Relaxed structures from a DFT study of an adlayer of vtms on Cu(111)

They can include metastable forms and reference structures, such as a clean host or a free molecule. Learned potentials proposed many of the starting structures, and made any amorphous part.

A slab (C10Cu100H24Si2), relaxed in rev-vdW-DF2 with the first 50 atoms held:
136
Lattice="12.7551 0 0 -6.3776 11.0463 0 0 0 25" pbc="T T F"
Cu 1.275 0.736 6
Cu 3.826 0.736 6
Cu 6.378 0.736 6
Cu 8.929 0.736 6
Cu 11.48 0.736 6
Cu 0 2.946 6
Cu 2.551 2.946 6
Cu 5.102 2.946 6
Cu 7.653 2.946 6
Cu 10.204 2.946 6
Cu -1.276 5.155 6
Cu 1.275 5.155 6
Cu 3.826 5.155 6
Cu 6.378 5.155 6
Cu 8.929 5.155 6
Cu -2.551 7.364 6
Cu 0 7.364 6
Cu 2.551 7.364 6
Cu 5.102 7.364 6
Cu 7.653 7.364 6
Cu -3.827 9.573 6
Cu -1.276 9.573 6
Cu 1.275 9.573 6
Cu 3.826 9.573 6
Cu 6.378 9.573 6
Cu 0 0 8.083
Cu 2.551 0 8.083
Cu 5.102 0 8.083
Cu 7.653 0 8.083
Cu 10.204 0 8.083
Cu -1.276 2.209 8.083
Cu 1.276 2.209 8.083
Cu 3.826 2.209 8.083
Cu 6.378 2.209 8.083
Cu 8.929 2.209 8.083
Cu -2.551 4.418 8.083
Cu 0 4.418 8.083
Cu 2.551 4.418 8.083
Cu 5.102 4.418 8.083
Cu 7.653 4.418 8.083
Cu -3.827 6.628 8.083
Cu -1.276 6.628 8.083
Cu 1.275 6.628 8.083
Cu 3.826 6.628 8.083
Cu 6.378 6.628 8.083
Cu -5.102 8.837 8.083
Cu -2.551 8.837 8.083
Cu 0 8.837 8.083
Cu 2.551 8.837 8.083
Cu 5.102 8.837 8.083
Cu -0.007 1.477 10.144
Cu 5.098 1.476 10.143
Cu 7.65 1.472 10.142
Cu 10.198 1.475 10.146
Cu -1.281 3.688 10.141
Cu 6.366 3.684 10.139
Cu 8.925 3.688 10.135
Cu -0.012 5.891 10.129
Cu 2.551 5.896 10.14
Cu 5.095 5.894 10.141
Cu 7.648 5.894 10.142
Cu 1.275 8.11 10.136
Cu 3.823 8.107 10.148
Cu 6.373 8.105 10.142
Cu -5.109 10.31 10.137
Cu -2.562 10.309 10.139
Cu -0.006 10.308 10.145
Cu 2.549 10.315 10.147
Cu 5.097 10.312 10.148
Cu 2.539 1.502 10.191
Cu 1.29 3.674 10.183
Cu 3.791 3.672 10.199
Cu -2.558 5.926 10.193
Cu -3.809 8.088 10.193
Cu -1.3 8.091 10.177
Cu 1.247 0.721 12.19
Cu 3.829 0.735 12.186
Cu 6.376 0.742 12.203
Cu 8.917 0.743 12.215
Cu 11.456 0.735 12.209
Cu -0.024 2.947 12.188
Cu 5.091 2.947 12.201
Cu 7.641 2.947 12.184
Cu 10.191 2.947 12.196
Cu -1.281 5.159 12.195
Cu 1.264 5.199 12.164
Cu 3.821 5.176 12.201
Cu 6.361 5.158 12.191
Cu 8.908 5.156 12.191
Cu 0.031 7.366 12.164
Cu 2.554 7.381 12.216
Cu 5.084 7.373 12.211
Cu 7.612 7.362 12.194
Cu -3.858 9.589 12.19
Cu -1.28 9.588 12.179
Cu 1.271 9.582 12.208
Cu 3.815 9.581 12.216
Cu 6.358 9.574 12.213
Cu 2.543 2.945 12.505
Cu -2.571 7.362 12.49
H 0.518 3.33 14.386
C -2.298 8.432 14.442
H -1.412 9.078 14.356
C 1.451 2.756 14.48
H 6.179 2.926 14.608
H 8.931 3.955 14.614
H -1.138 6.679 14.636
H 4.29 0.436 14.656
H 1.319 1.691 14.697
C 2.667 3.385 14.7
H 2.651 4.486 14.661
H 7.179 6.569 14.712
C -2.168 7.069 14.667
H -3.231 8.956 14.673
H -2.252 3.917 15.442
H 5.67 4.433 15.401
C 5.704 3.338 15.514
C 9.463 4.269 15.528
C 3.995 0.756 15.672
C 7.655 6.807 15.679
Si 3.995 2.628 15.807
Si -3.356 6.125 15.792
H 7.629 7.901 15.802
H 3.007 0.323 15.893
H 4.72 0.323 16.38
H 6.359 3.102 16.369
H 8.998 3.748 16.381
H 7.03 6.369 16.475
C 3.445 3.127 17.542
C -2.671 6.488 17.514
H 3.405 4.222 17.647
H -1.63 6.144 17.612
H -2.69 7.568 17.727
H 2.445 2.73 17.773
H 4.149 2.743 18.297
H -3.269 5.976 18.284

A slab (C10Cu100H24Si2), relaxed in rev-vdW-DF2 with the first 50 atoms held:
136
Lattice="12.7551 0 0 -6.3776 11.0463 0 0 0 25" pbc="T T F"
Cu 1.275 0.736 6
Cu 3.826 0.736 6
Cu 6.378 0.736 6
Cu 8.929 0.736 6
Cu 11.48 0.736 6
Cu 0 2.946 6
Cu 2.551 2.946 6
Cu 5.102 2.946 6
Cu 7.653 2.946 6
Cu 10.204 2.946 6
Cu -1.276 5.155 6
Cu 1.275 5.155 6
Cu 3.826 5.155 6
Cu 6.378 5.155 6
Cu 8.929 5.155 6
Cu -2.551 7.364 6
Cu 0 7.364 6
Cu 2.551 7.364 6
Cu 5.102 7.364 6
Cu 7.653 7.364 6
Cu -3.827 9.573 6
Cu -1.276 9.573 6
Cu 1.275 9.573 6
Cu 3.826 9.573 6
Cu 6.378 9.573 6
Cu 0 0 8.083
Cu 2.551 0 8.083
Cu 5.102 0 8.083
Cu 7.653 0 8.083
Cu 10.204 0 8.083
Cu -1.276 2.209 8.083
Cu 1.276 2.209 8.083
Cu 3.826 2.209 8.083
Cu 6.378 2.209 8.083
Cu 8.929 2.209 8.083
Cu -2.551 4.418 8.083
Cu 0 4.418 8.083
Cu 2.551 4.418 8.083
Cu 5.102 4.418 8.083
Cu 7.653 4.418 8.083
Cu -3.827 6.628 8.083
Cu -1.276 6.628 8.083
Cu 1.275 6.628 8.083
Cu 3.826 6.628 8.083
Cu 6.378 6.628 8.083
Cu -5.102 8.837 8.083
Cu -2.551 8.837 8.083
Cu 0 8.837 8.083
Cu 2.551 8.837 8.083
Cu 5.102 8.837 8.083
Cu 2.548 1.472 10.142
Cu 5.101 1.476 10.142
Cu 7.644 1.473 10.141
Cu 10.199 1.469 10.139
Cu 3.823 3.687 10.139
Cu 8.918 3.689 10.13
Cu -2.558 5.892 10.137
Cu -0.004 5.894 10.142
Cu 2.55 5.895 10.139
Cu -3.833 8.099 10.138
Cu -1.28 8.104 10.146
Cu 1.27 8.104 10.147
Cu 3.817 8.104 10.137
Cu 6.375 8.104 10.14
Cu -5.108 10.316 10.141
Cu -2.553 10.311 10.144
Cu -0.005 10.31 10.15
Cu 2.544 10.309 10.148
Cu 5.097 10.314 10.142
Cu -0.008 1.506 10.198
Cu -1.26 3.671 10.18
Cu 1.246 3.674 10.192
Cu 6.37 3.715 10.189
Cu 5.117 5.887 10.184
Cu 7.617 5.884 10.192
Cu 1.27 0.741 12.198
Cu 3.822 0.731 12.204
Cu 6.367 0.734 12.213
Cu 8.912 0.727 12.211
Cu 11.457 0.731 12.201
Cu 2.559 2.937 12.186
Cu 5.095 2.932 12.188
Cu 7.649 2.929 12.19
Cu 10.158 2.935 12.156
Cu -1.284 5.171 12.179
Cu 1.277 5.181 12.192
Cu 3.802 5.16 12.181
Cu 8.921 5.157 12.183
Cu -2.559 7.374 12.194
Cu -0.008 7.381 12.207
Cu 2.543 7.378 12.211
Cu 5.081 7.414 12.174
Cu 7.644 7.384 12.197
Cu -3.832 9.578 12.195
Cu -1.285 9.578 12.217
Cu 1.264 9.577 12.217
Cu 3.809 9.585 12.217
Cu 6.367 9.586 12.198
Cu -0.002 2.946 12.506
Cu 6.378 5.164 12.501
H -1.278 4.506 14.413
H 4.374 5.131 14.402
C -0.337 3.946 14.496
C 5.416 4.793 14.497
H 9.004 3.385 14.643
H -2.914 6.449 14.598
H 6.16 6.76 14.641
H -4.763 10.663 14.614
H 11.445 2.079 14.655
H 3.082 2.393 14.671
C -0.327 2.575 14.697
H 5.538 3.73 14.728
H 0.545 4.557 14.717
C 6.446 5.697 14.697
H 6.429 10.472 15.44
C -5.324 10.921 15.529
C 8.549 3.569 15.631
C -3.44 6.583 15.559
H -3.829 7.614 15.573
C 2.634 2.547 15.669
Si 0.95 1.728 15.801
H 7.738 2.833 15.76
Si 7.936 5.335 15.801
H 2.582 3.631 15.858
H 3.322 2.111 16.413
H 9.312 3.363 16.4
H -2.696 6.491 16.367
H -4.81 10.447 16.382
C 0.256 2.024 17.532
C 7.24 5.571 17.54
H -0.751 1.592 17.636
H 6.43 4.853 17.741
H 6.832 6.584 17.673
H 0.186 3.1 17.751
H 0.901 1.56 18.296
H 8.026 5.421 18.296

A slab (C15Cu100H36Si3), relaxed in rev-vdW-DF2 with the first 50 atoms held:
154
Lattice="12.7551 0 0 -6.3776 11.0463 0 0 0 25" pbc="T T F"
Cu 1.275 0.736 6
Cu 3.826 0.736 6
Cu 6.378 0.736 6
Cu 8.929 0.736 6
Cu 11.48 0.736 6
Cu 0 2.946 6
Cu 2.551 2.946 6
Cu 5.102 2.946 6
Cu 7.653 2.946 6
Cu 10.204 2.946 6
Cu -1.276 5.155 6
Cu 1.275 5.155 6
Cu 3.826 5.155 6
Cu 6.378 5.155 6
Cu 8.929 5.155 6
Cu -2.551 7.364 6
Cu 0 7.364 6
Cu 2.551 7.364 6
Cu 5.102 7.364 6
Cu 7.653 7.364 6
Cu -3.827 9.573 6
Cu -1.276 9.573 6
Cu 1.275 9.573 6
Cu 3.826 9.573 6
Cu 6.378 9.573 6
Cu 0 0 8.083
Cu 2.551 0 8.083
Cu 5.102 0 8.083
Cu 7.653 0 8.083
Cu 10.204 0 8.083
Cu -1.276 2.209 8.083
Cu 1.276 2.209 8.083
Cu 3.826 2.209 8.083
Cu 6.378 2.209 8.083
Cu 8.929 2.209 8.083
Cu -2.551 4.418 8.083
Cu 0 4.418 8.083
Cu 2.551 4.418 8.083
Cu 5.102 4.418 8.083
Cu 7.653 4.418 8.083
Cu -3.827 6.628 8.083
Cu -1.276 6.628 8.083
Cu 1.275 6.628 8.083
Cu 3.826 6.628 8.083
Cu 6.378 6.628 8.083
Cu -5.102 8.837 8.083
Cu -2.551 8.837 8.083
Cu 0 8.837 8.083
Cu 2.551 8.837 8.083
Cu 5.102 8.837 8.083
Cu -0.007 1.478 10.136
Cu 5.095 1.479 10.14
Cu 7.648 1.472 10.134
Cu 10.194 1.478 10.139
Cu -1.282 3.692 10.139
Cu 6.361 3.686 10.134
Cu 8.921 3.693 10.134
Cu -0.017 5.891 10.126
Cu 2.55 5.891 10.127
Cu 5.091 5.897 10.139
Cu 7.646 5.895 10.139
Cu 1.267 8.115 10.125
Cu 6.371 8.107 10.136
Cu -5.111 10.315 10.131
Cu -2.563 10.315 10.136
Cu -0.008 10.314 10.14
Cu 2.539 1.504 10.186
Cu 1.289 3.674 10.179
Cu 3.79 3.668 10.192
Cu -2.562 5.931 10.195
Cu -3.81 8.095 10.19
Cu -1.304 8.096 10.175
Cu 3.819 8.128 10.175
Cu 2.573 10.298 10.195
Cu 5.073 10.3 10.188
Cu 1.249 0.731 12.184
Cu 3.826 0.744 12.186
Cu 6.367 0.751 12.194
Cu 8.913 0.751 12.199
Cu 11.458 0.767 12.182
Cu -0.029 2.958 12.183
Cu 5.087 2.953 12.201
Cu 7.635 2.955 12.178
Cu 10.182 2.96 12.189
Cu -1.291 5.163 12.199
Cu 1.25 5.195 12.163
Cu 3.809 5.169 12.19
Cu 6.361 5.157 12.19
Cu 8.906 5.162 12.197
Cu 0.012 7.365 12.163
Cu 2.509 7.35 12.16
Cu 5.089 7.364 12.184
Cu 7.625 7.36 12.185
Cu -3.855 9.598 12.188
Cu -1.286 9.596 12.179
Cu 1.252 9.583 12.196
Cu 6.38 9.584 12.188
Cu 2.537 2.952 12.501
Cu -2.572 7.373 12.505
Cu 3.81 9.588 12.494
H 4.706 7.621 14.333
H -1.353 9.128 14.34
C 1.408 2.697 14.444
H 0.433 3.2 14.355
C -2.253 8.502 14.439
C 4.639 8.718 14.404
H 2.466 4.516 14.638
H -1.137 6.72 14.65
H 2.536 8.692 14.629
H 5.587 9.217 14.633
C 3.42 9.348 14.648
H 4.537 0.627 14.697
H 8.085 1.381 14.67
H 11.232 1.394 14.69
H 1.353 1.627 14.668
C 2.571 3.42 14.677
H 6.093 3.359 14.669
H 8.83 4.087 14.657
H 7.209 6.783 14.716
C -2.156 7.138 14.68
H -3.171 9.053 14.666
H 7.214 0.057 15.471
H 10.408 4 15.469
H 5.386 4.772 15.48
C 8.07 0.744 15.57
C 5.555 3.687 15.574
C 9.38 4.387 15.564
C 4.122 0.917 15.678
C 11.184 0.887 15.67
C 7.67 6.991 15.697
H 12.114 0.311 15.802
H 3.156 0.401 15.806
Si 3.932 2.781 15.812
Si -3.366 6.245 15.815
H 7.691 8.084 15.839
Si 3.289 10.835 15.798
H 7.887 1.394 16.442
H 6.217 3.519 16.44
H 8.908 3.889 16.427
H 4.806 0.547 16.458
H 11.158 1.664 16.451
H 7.017 6.565 16.476
C 3.286 3.198 17.539
C -2.672 6.589 17.539
C 3.253 10.052 17.518
H -1.649 6.196 17.643
H 2.394 9.373 17.629
H 2.33 2.691 17.737
H 3.123 4.281 17.653
H -2.64 7.67 17.744
H 4.169 9.471 17.707
H 4.006 2.884 18.311
H -3.295 6.111 18.312
H 3.172 10.826 18.297

A slab (C15Cu100H36Si3), relaxed in rev-vdW-DF2 with the first 50 atoms held:
154
Lattice="12.7551 0 0 -6.3776 11.0463 0 0 0 25" pbc="T T F"
Cu 1.275 0.736 6
Cu 3.826 0.736 6
Cu 6.378 0.736 6
Cu 8.929 0.736 6
Cu 11.48 0.736 6
Cu 0 2.946 6
Cu 2.551 2.946 6
Cu 5.102 2.946 6
Cu 7.653 2.946 6
Cu 10.204 2.946 6
Cu -1.276 5.155 6
Cu 1.275 5.155 6
Cu 3.826 5.155 6
Cu 6.378 5.155 6
Cu 8.929 5.155 6
Cu -2.551 7.364 6
Cu 0 7.364 6
Cu 2.551 7.364 6
Cu 5.102 7.364 6
Cu 7.653 7.364 6
Cu -3.827 9.573 6
Cu -1.276 9.573 6
Cu 1.275 9.573 6
Cu 3.826 9.573 6
Cu 6.378 9.573 6
Cu 0 0 8.083
Cu 2.551 0 8.083
Cu 5.102 0 8.083
Cu 7.653 0 8.083
Cu 10.204 0 8.083
Cu -1.276 2.209 8.083
Cu 1.276 2.209 8.083
Cu 3.826 2.209 8.083
Cu 6.378 2.209 8.083
Cu 8.929 2.209 8.083
Cu -2.551 4.418 8.083
Cu 0 4.418 8.083
Cu 2.551 4.418 8.083
Cu 5.102 4.418 8.083
Cu 7.653 4.418 8.083
Cu -3.827 6.628 8.083
Cu -1.276 6.628 8.083
Cu 1.275 6.628 8.083
Cu 3.826 6.628 8.083
Cu 6.378 6.628 8.083
Cu -5.102 8.837 8.083
Cu -2.551 8.837 8.083
Cu 0 8.837 8.083
Cu 2.551 8.837 8.083
Cu 5.102 8.837 8.083
Cu -0.004 1.478 10.138
Cu 7.642 1.472 10.136
Cu 1.266 3.69 10.125
Cu 3.826 3.686 10.132
Cu 6.365 3.684 10.124
Cu -2.56 5.892 10.139
Cu -0.007 5.897 10.136
Cu 2.547 5.902 10.141
Cu 7.648 5.891 10.139
Cu -3.841 8.103 10.135
Cu -1.282 8.106 10.133
Cu 1.274 8.106 10.141
Cu -5.109 10.311 10.134
Cu -0.009 10.316 10.14
Cu 2.543 10.319 10.128
Cu 5.095 10.322 10.136
Cu 2.568 1.465 10.177
Cu 5.066 1.46 10.194
Cu 10.196 1.513 10.192
Cu -1.307 3.68 10.186
Cu 8.942 3.671 10.181
Cu 5.091 5.923 10.185
Cu 3.843 8.096 10.187
Cu 6.342 8.088 10.188
Cu -2.561 10.336 10.189
Cu 1.259 0.736 12.174
Cu 6.357 0.734 12.205
Cu 8.908 0.752 12.195
Cu 11.471 0.762 12.204
Cu 7.607 2.935 12.16
Cu 0.016 2.954 12.178
Cu 2.536 2.986 12.161
Cu 5.081 2.959 12.196
Cu 3.801 5.144 12.184
Cu 6.375 5.14 12.18
Cu -1.272 5.197 12.186
Cu 1.252 5.169 12.195
Cu 8.917 5.171 12.181
Cu -2.565 7.383 12.182
Cu -0.007 7.376 12.204
Cu 2.528 7.375 12.194
Cu 7.626 7.362 12.201
Cu -3.857 9.556 12.18
Cu -1.271 9.56 12.189
Cu 1.267 9.588 12.194
Cu 3.803 9.63 12.163
Cu 6.352 9.582 12.182
Cu 3.82 0.721 12.508
Cu 10.22 2.97 12.505
Cu 5.087 7.352 12.507
H 1.834 1.094 14.4
H 8.9 4.579 14.381
C 3.909 7.125 14.447
H 3.023 7.773 14.374
C 2.741 0.481 14.476
C 9.903 4.135 14.454
H 12.252 0.104 14.613
H 7.443 0.524 14.65
H 0.688 3.18 14.65
H -2.041 4.852 14.625
H 3.693 6.068 14.639
H 8.578 7.162 14.613
C 3.983 1.052 14.717
H 4.013 2.153 14.711
H 9.159 2.178 14.732
C 10.076 2.783 14.716
H 6.5 4.538 14.663
C 5.169 7.653 14.701
H 5.237 8.75 14.703
H -0.772 9.054 14.681
H -3.81 10.462 14.661
C 11.807 0.329 15.598
C 6.991 0.884 15.59
H 6.984 1.986 15.565
C 8.155 7.391 15.606
C 0.262 3.206 15.668
C 6.268 4.902 15.68
H -4.576 8.486 15.731
C -1.142 9.388 15.666
H 4.491 10.802 15.676
Si 5.257 0.21 15.823
Si 11.464 2.161 15.825
Si 6.397 6.772 15.823
H -2.146 8.961 15.808
H 0.064 4.262 15.909
H 5.253 4.55 15.93
H 7.637 0.563 16.425
H 1.033 2.842 16.367
H 6.97 4.424 16.383
H -3.939 6.95 16.372
H -0.481 8.95 16.432
H 6.118 11.012 16.381
C 4.682 0.69 17.559
C 10.764 2.387 17.566
C 5.846 7.269 17.561
H 4.658 1.785 17.682
H 9.828 1.821 17.694
H 5.865 8.363 17.685
H 3.669 0.306 17.759
H 10.546 3.447 17.768
H 4.82 6.926 17.764
H 5.36 0.281 18.324
H 11.478 2.034 18.326
H 6.511 6.832 18.323

A slab (C15Cu100H36Si3), relaxed in rev-vdW-DF2 with the first 50 atoms held:
154
Lattice="12.7551 0 0 -6.3776 11.0463 0 0 0 25" pbc="T T F"
Cu 1.275 0.736 6
Cu 3.826 0.736 6
Cu 6.378 0.736 6
Cu 8.929 0.736 6
Cu 11.48 0.736 6
Cu 0 2.946 6
Cu 2.551 2.946 6
Cu 5.102 2.946 6
Cu 7.653 2.946 6
Cu 10.204 2.946 6
Cu -1.276 5.155 6
Cu 1.275 5.155 6
Cu 3.826 5.155 6
Cu 6.378 5.155 6
Cu 8.929 5.155 6
Cu -2.551 7.364 6
Cu 0 7.364 6
Cu 2.551 7.364 6
Cu 5.102 7.364 6
Cu 7.653 7.364 6
Cu -3.827 9.573 6
Cu -1.276 9.573 6
Cu 1.275 9.573 6
Cu 3.826 9.573 6
Cu 6.378 9.573 6
Cu 0 0 8.083
Cu 2.551 0 8.083
Cu 5.102 0 8.083
Cu 7.653 0 8.083
Cu 10.204 0 8.083
Cu -1.276 2.209 8.083
Cu 1.276 2.209 8.083
Cu 3.826 2.209 8.083
Cu 6.378 2.209 8.083
Cu 8.929 2.209 8.083
Cu -2.551 4.418 8.083
Cu 0 4.418 8.083
Cu 2.551 4.418 8.083
Cu 5.102 4.418 8.083
Cu 7.653 4.418 8.083
Cu -3.827 6.628 8.083
Cu -1.276 6.628 8.083
Cu 1.275 6.628 8.083
Cu 3.826 6.628 8.083
Cu 6.378 6.628 8.083
Cu -5.102 8.837 8.083
Cu -2.551 8.837 8.083
Cu 0 8.837 8.083
Cu 2.551 8.837 8.083
Cu 5.102 8.837 8.083
Cu -0.007 1.477 10.143
Cu 2.544 1.472 10.138
Cu 5.09 1.474 10.139
Cu 7.649 1.47 10.13
Cu 1.266 3.687 10.133
Cu 3.818 3.687 10.136
Cu 6.363 3.691 10.124
Cu -2.559 5.891 10.129
Cu -0.009 5.901 10.136
Cu 2.545 5.899 10.139
Cu 7.644 5.894 10.14
Cu -3.849 8.11 10.134
Cu 1.273 8.109 10.139
Cu -5.108 10.313 10.137
Cu 2.543 10.321 10.125
Cu 5.098 10.324 10.137
Cu 10.198 1.511 10.194
Cu -1.305 3.674 10.185
Cu 8.943 3.672 10.177
Cu 5.085 5.925 10.188
Cu -1.282 8.128 10.171
Cu 3.842 8.101 10.18
Cu 6.337 8.094 10.193
Cu -2.532 10.293 10.199
Cu -0.031 10.301 10.183
Cu -2.603 7.361 12.144
Cu 1.262 0.741 12.197
Cu 3.812 0.746 12.203
Cu 6.364 0.772 12.185
Cu 8.906 0.754 12.198
Cu 11.472 0.764 12.212
Cu 2.536 2.947 12.194
Cu 7.601 2.942 12.151
Cu 0.01 2.951 12.191
Cu 5.073 2.957 12.198
Cu 3.792 5.132 12.187
Cu 6.367 5.143 12.182
Cu -1.279 5.19 12.175
Cu 1.253 5.157 12.192
Cu 8.91 5.165 12.181
Cu -0.005 7.374 12.183
Cu 2.541 7.365 12.179
Cu 7.617 7.369 12.204
Cu -3.855 9.582 12.202
Cu 1.288 9.598 12.177
Cu 3.812 9.632 12.162
Cu 6.362 9.593 12.195
Cu 10.206 2.967 12.507
Cu 5.084 7.354 12.509
Cu -1.281 9.6 12.485
H -0.359 7.67 14.341
C 9.768 4.064 14.446
H 8.757 4.484 14.367
H 2.996 7.764 14.362
C -0.383 8.77 14.393
C 3.884 7.122 14.453
H -2.196 4.796 14.644
H 3.674 6.065 14.645
H 8.546 7.077 14.608
H 0.586 9.241 14.597
C -1.572 9.453 14.648
H 12.308 0.121 14.686
H 6.434 1.418 14.698
H 3.297 1.608 14.65
H 9.067 2.085 14.7
C 9.971 2.714 14.701
H 0.655 3.076 14.719
H 6.404 4.547 14.695
C 5.138 7.66 14.71
H -2.477 8.83 14.664
H 5.201 8.757 14.702
H 2.321 0.371 15.47
C 11.773 0.322 15.63
C 3.236 0.98 15.556
C 8.128 7.398 15.578
H -4.609 8.5 15.597
H 4.472 10.765 15.63
C 6.336 0.918 15.678
C 0.133 3.226 15.679
C 6.223 4.923 15.718
H 7.234 0.298 15.834
Si 11.365 2.141 15.834
H -0.112 4.297 15.762
Si 6.371 6.792 15.837
Si -1.622 10.954 15.788
H 5.219 4.579 16.015
H 3.118 1.652 16.423
H 6.953 4.44 16.389
H -3.965 7.029 16.38
H 6.333 1.703 16.452
H 0.844 2.983 16.485
H 6.028 11.023 16.465
C -1.728 10.175 17.507
C 10.625 2.369 17.558
C 5.847 7.332 17.569
H -2.63 9.551 17.604
H 9.697 1.787 17.673
H 10.384 3.426 17.747
H 5.886 8.428 17.671
H -0.855 9.537 17.709
H 4.817 7.011 17.79
H 11.33 2.035 18.336
H 6.512 6.899 18.333
H -1.772 10.953 18.286

A slab (C20Cu100H48Si4), relaxed in rev-vdW-DF2 with the first 50 atoms held:
172
Lattice="12.7551 0 0 -6.3776 11.0463 0 0 0 25" pbc="T T F"
Cu 1.275 0.736 6
Cu 3.826 0.736 6
Cu 6.378 0.736 6
Cu 8.929 0.736 6
Cu 11.48 0.736 6
Cu 0 2.946 6
Cu 2.551 2.946 6
Cu 5.102 2.946 6
Cu 7.653 2.946 6
Cu 10.204 2.946 6
Cu -1.276 5.155 6
Cu 1.275 5.155 6
Cu 3.826 5.155 6
Cu 6.378 5.155 6
Cu 8.929 5.155 6
Cu -2.551 7.364 6
Cu 0 7.364 6
Cu 2.551 7.364 6
Cu 5.102 7.364 6
Cu 7.653 7.364 6
Cu -3.827 9.573 6
Cu -1.276 9.573 6
Cu 1.275 9.573 6
Cu 3.826 9.573 6
Cu 6.378 9.573 6
Cu 0 0 8.083
Cu 2.551 0 8.083
Cu 5.102 0 8.083
Cu 7.653 0 8.083
Cu 10.204 0 8.083
Cu -1.276 2.209 8.083
Cu 1.276 2.209 8.083
Cu 3.826 2.209 8.083
Cu 6.378 2.209 8.083
Cu 8.929 2.209 8.083
Cu -2.551 4.418 8.083
Cu 0 4.418 8.083
Cu 2.551 4.418 8.083
Cu 5.102 4.418 8.083
Cu 7.653 4.418 8.083
Cu -3.827 6.628 8.083
Cu -1.276 6.628 8.083
Cu 1.275 6.628 8.083
Cu 3.826 6.628 8.083
Cu 6.378 6.628 8.083
Cu -5.102 8.837 8.083
Cu -2.551 8.837 8.083
Cu 0 8.837 8.083
Cu 2.551 8.837 8.083
Cu 5.102 8.837 8.083
Cu -0.012 1.48 10.143
Cu 2.544 1.475 10.142
Cu 5.094 1.474 10.141
Cu 7.646 1.475 10.136
Cu 1.261 3.686 10.146
Cu 3.812 3.685 10.139
Cu 6.375 3.682 10.126
Cu -2.562 5.901 10.129
Cu -0.006 5.899 10.13
Cu 2.54 5.895 10.139
Cu 5.088 5.901 10.133
Cu 1.266 8.104 10.137
Cu 3.82 8.107 10.137
Cu -5.115 10.316 10.133
Cu 2.547 10.318 10.129
Cu 5.093 10.315 10.135
Cu 10.195 1.507 10.185
Cu -1.305 3.676 10.181
Cu 8.947 3.674 10.192
Cu 7.64 5.915 10.169
Cu -3.859 8.091 10.184
Cu -1.284 8.137 10.185
Cu 6.394 8.089 10.196
Cu -2.536 10.3 10.178
Cu -0.029 10.301 10.181
Cu 6.317 5.134 12.147
Cu 1.264 0.748 12.203
Cu 8.892 0.724 12.182
Cu 11.465 0.734 12.186
Cu 3.806 0.765 12.186
Cu 6.366 0.758 12.184
Cu -0.007 2.954 12.191
Cu 2.531 2.956 12.213
Cu 5.073 2.958 12.194
Cu 7.626 2.954 12.19
Cu -1.277 5.203 12.158
Cu 1.259 5.165 12.202
Cu 3.795 5.161 12.198
Cu 8.914 5.171 12.168
Cu -2.563 7.386 12.182
Cu -0.002 7.372 12.195
Cu 2.539 7.364 12.194
Cu 5.066 7.37 12.199
Cu -3.87 9.603 12.161
Cu 1.295 9.569 12.175
Cu 3.814 9.582 12.188
Cu 6.354 9.595 12.2
Cu 10.166 2.948 12.501
Cu 7.612 7.388 12.487
Cu -1.258 9.576 12.481
H 8.496 5.557 14.323
H 4.177 0.25 14.398
C 11.222 2.576 14.434
H -0.542 3.049 14.371
C 8.335 6.638 14.419
C -1.334 10.622 14.446
H 6.243 6.395 14.547
H 6.66 3.489 14.591
C 7.051 7.141 14.621
H -2.553 8.929 14.617
C -1.505 9.254 14.646
H 5.995 0.068 14.673
H 8.27 0.565 14.679
H 11.242 1.503 14.653
C 10.083 3.341 14.676
H -2.496 4.424 14.675
H -3.536 7.208 14.711
H 1.758 7.589 14.743
H 4.975 9.989 14.718
H -0.804 5.977 14.774
H 3.26 3.6 14.886
H 3.849 5.943 14.93
H -4.645 10.358 14.91
H 1.726 9.339 15.047
H 4.215 8.512 15.336
C 1.432 8.363 15.457
C 7.041 3.532 15.627
C 4.973 9.276 15.56
C 8.558 0.866 15.703
Si 8.722 2.726 15.831
C -0.906 6.414 15.783
Si -0.406 8.224 15.786
Si 6.666 8.528 15.834
H 9.492 0.341 15.949
C 3.221 4.126 15.856
H 7.041 4.586 15.945
C 3.557 5.422 15.852
C -4.794 9.883 15.896
H 0.878 1.938 16.106
H -1.941 6.263 16.131
H 6.31 3.002 16.261
H -3.822 9.527 16.267
H 7.78 0.506 16.397
H 1.985 8.213 16.4
H -0.24 5.849 16.456
H 4.656 9.813 16.471
H -5.141 10.664 16.592
H 3.888 1.073 16.693
H 3.544 6.032 16.763
H 0.208 3.366 16.924
C 0.915 2.529 17.034
Si 2.663 3.155 17.353
C 9.369 3.176 17.548
H 5.921 6.808 17.504
C 6.659 7.627 17.497
C -0.778 8.93 17.5
C 3.811 1.681 17.608
H 9.521 4.263 17.645
H -0.486 9.99 17.565
H 7.647 7.189 17.71
H -1.85 8.867 17.742
H 10.331 2.682 17.751
H 0.559 1.89 17.859
H 4.825 2.01 17.881
H 8.652 2.868 18.326
H 6.407 8.317 18.317
H -0.225 8.375 18.275
H 3.443 1.024 18.412
H 2.007 5.122 18.753
C 2.682 4.26 18.875
H 3.692 4.649 19.079
H 2.353 3.703 19.765
